Relaxed structures: I4/mmm In(101) on I41/amd Sn(100)

4 cells of In(101) on 2 of Sn(100), with [1-1-1] along [001]; the film is strained by +1.8% and −4.1% in the plane and +2.3% along its normal. The learned potential PET-MAD placed the film on the substrate, for up to three pairs of terminations. DFT then relaxed up to 6 Å on each side of the interface, with the rest of the substrate held and the rest of the film rigid, and the same atoms of each slab alone.

The interface (In20Sn16), relaxed in r2SCAN+rVV10:
36
Lattice="-6.3705 0 0 -3.1853 -5.8365 0 0 0 35.84" pbc="T T F"
Sn -6.81 -5.833 6.821
Sn -3.624 -5.833 6.821
Sn -6.809 -2.914 6.782
Sn -3.623 -2.914 6.782
Sn -4.948 -2.92 9.521
Sn -1.763 -2.92 9.521
Sn -5.422 -0.002 9.54
Sn -2.237 -0.002 9.54
Sn -7.13 -2.916 12.434
Sn -3.945 -2.915 12.434
Sn -6.399 -5.827 12.454
Sn -3.214 -5.827 12.453
Sn -7.929 -2.905 15.337
Sn -4.744 -2.905 15.337
Sn -8.757 -5.82 15.355
Sn -5.572 -5.82 15.355
In -9.264 -5.832 18.329
In -6.079 -5.833 18.329
In -7.459 -2.911 18.326
In -4.273 -2.911 18.326
In -7.577 -4.623 21.006
In -4.391 -4.623 21.006
In -5.889 -1.707 21.002
In -2.704 -1.707 21.002
In -5.933 -3.469 23.718
In -2.747 -3.469 23.718
In -4.34 -0.551 23.718
In -1.155 -0.551 23.718
In -9.133 -5.407 26.404
In -5.948 -5.407 26.404
In -7.54 -2.488 26.404
In -4.355 -2.488 26.404
In -7.546 -4.396 29.138
In -4.361 -4.396 29.138
In -5.953 -1.478 29.138
In -2.768 -1.478 29.138

The strained slab of I4/mmm In(101) alone (In20), relaxed in r2SCAN+rVV10:
20
Lattice="-6.3705 0 0 -3.1853 -5.8365 0 0 0 24" pbc="T T F"
In -9.091 -5.586 6.581
In -5.911 -5.587 6.576
In -7.498 -2.666 6.582
In -4.313 -2.673 6.581
In -7.529 -4.42 9.32
In -4.345 -4.412 9.322
In -5.938 -1.496 9.323
In -2.749 -1.498 9.319
In -5.937 -3.283 12.004
In -2.752 -3.283 12.004
In -4.344 -0.365 12.004
In -1.159 -0.365 12.004
In -9.137 -5.22 14.69
In -5.952 -5.22 14.69
In -7.545 -2.302 14.69
In -4.359 -2.302 14.69
In -7.55 -4.21 17.424
In -4.365 -4.21 17.424
In -5.958 -1.292 17.424
In -2.772 -1.292 17.424
